Relaxed point defects in LaTh3Al8 (Pmmn)

Each is one defect in a periodic cell, named by the atoms that it adds and removes. Nearby atoms may have rearranged, and its site needn't be the most stable one. Unless it was free, the lattice is the bulk crystal's, which may come from another functional.

One interstitial H atom (Al64HLa8Th24, net moment 1.6 μB), relaxed in r2SCAN with the lattice free:
97
Lattice="4.4006 4.2342 0 0 8.4684 0 0 -21.171 61.363" pbc="T T T"
Al 1.1 3.173 0.029
Al 1.1 7.407 0.029
Al 3.301 3.173 1.551
Al 3.301 7.407 1.551
La 1.1 1.056 2.736
La 1.1 5.29 2.736
Al 3.301 3.173 4.113
Al 3.301 7.407 4.113
Al 1.1 3.173 5.366
Al 1.1 7.407 5.366
Th 3.301 1.056 6.642
Th 3.301 5.29 6.642
Al 1.1 -1.061 7.9
Al 1.1 3.173 7.9
Al 3.301 3.173 9.168
Al 3.301 7.407 9.168
Th 1.1 1.056 10.437
Th 1.1 5.29 10.437
Al 3.301 3.173 11.703
Al 3.301 7.407 11.703
Al 1.1 -1.061 12.97
Al 1.1 3.173 12.97
Th 3.301 1.056 14.236
Th 3.301 5.29 14.236
Al 1.1 -1.061 15.505
Al 1.1 3.173 15.505
Al 3.301 -1.061 16.773
Al 3.301 3.173 16.773
Th 1.1 -3.179 18.037
Th 1.1 1.056 18.037
Al 3.301 -1.061 19.308
Al 3.301 3.173 19.308
Al 1.1 -5.296 20.577
Al 1.1 -1.061 20.577
Th 3.301 -3.178 21.835
Th 3.301 1.056 21.835
Al 1.099 -5.296 23.114
Al 1.101 -1.061 23.114
Al 3.301 -1.061 24.385
Al 3.301 3.173 24.382
Th 1.1 -7.413 25.636
Th 1.1 -3.179 25.636
Al 3.301 -5.296 26.917
Al 3.301 -1.061 26.922
Al 1.117 -5.296 28.28
Al 1.084 -1.061 28.28
La 3.301 -3.136 29.436
La 3.301 1.013 29.436
H 3.301 -1.061 30.667
La 1.233 -9.53 31.92
La 0.968 -5.296 31.92
Al 3.301 -7.285 33.065
Al 3.301 -3.306 33.065
Al 1.1 -7.413 34.424
Al 1.1 -3.179 34.424
Th 3.301 -5.296 35.722
Th 3.301 -1.061 35.701
Al 1.1 -11.647 36.964
Al 1.1 -7.413 36.964
Al 3.301 -7.417 38.236
Al 3.301 -3.174 38.236
Th 1.1 -9.53 39.516
Th 1.101 -5.296 39.516
Al 3.301 -7.414 40.773
Al 3.301 -3.177 40.773
Al 1.1 -11.647 42.042
Al 1.1 -7.413 42.042
Th 3.301 -9.53 43.315
Th 3.301 -5.296 43.313
Al 1.1 -11.647 44.578
Al 1.1 -7.413 44.578
Al 3.301 -11.647 45.845
Al 3.301 -7.412 45.845
Th 1.1 -13.764 47.114
Th 1.101 -9.53 47.114
Al 3.301 -11.647 48.38
Al 3.301 -7.413 48.38
Al 1.1 -15.881 49.647
Al 1.1 -11.647 49.647
Th 3.301 -13.764 50.913
Th 3.301 -9.53 50.913
Al 1.1 -15.881 52.182
Al 1.1 -11.647 52.182
Al 3.301 -11.647 53.451
Al 3.301 -7.413 53.451
Th 1.1 -13.764 54.709
Th 1.1 -9.53 54.709
Al 3.301 -15.881 55.985
Al 3.301 -11.647 55.985
Al 1.1 -15.881 57.237
Al 1.1 -11.647 57.237
La 3.301 -13.764 58.614
La 3.301 -9.53 58.614
Al 1.1 -15.881 59.8
Al 1.1 -11.647 59.8
Al 3.301 -15.881 61.322
Al 3.301 -11.647 61.322
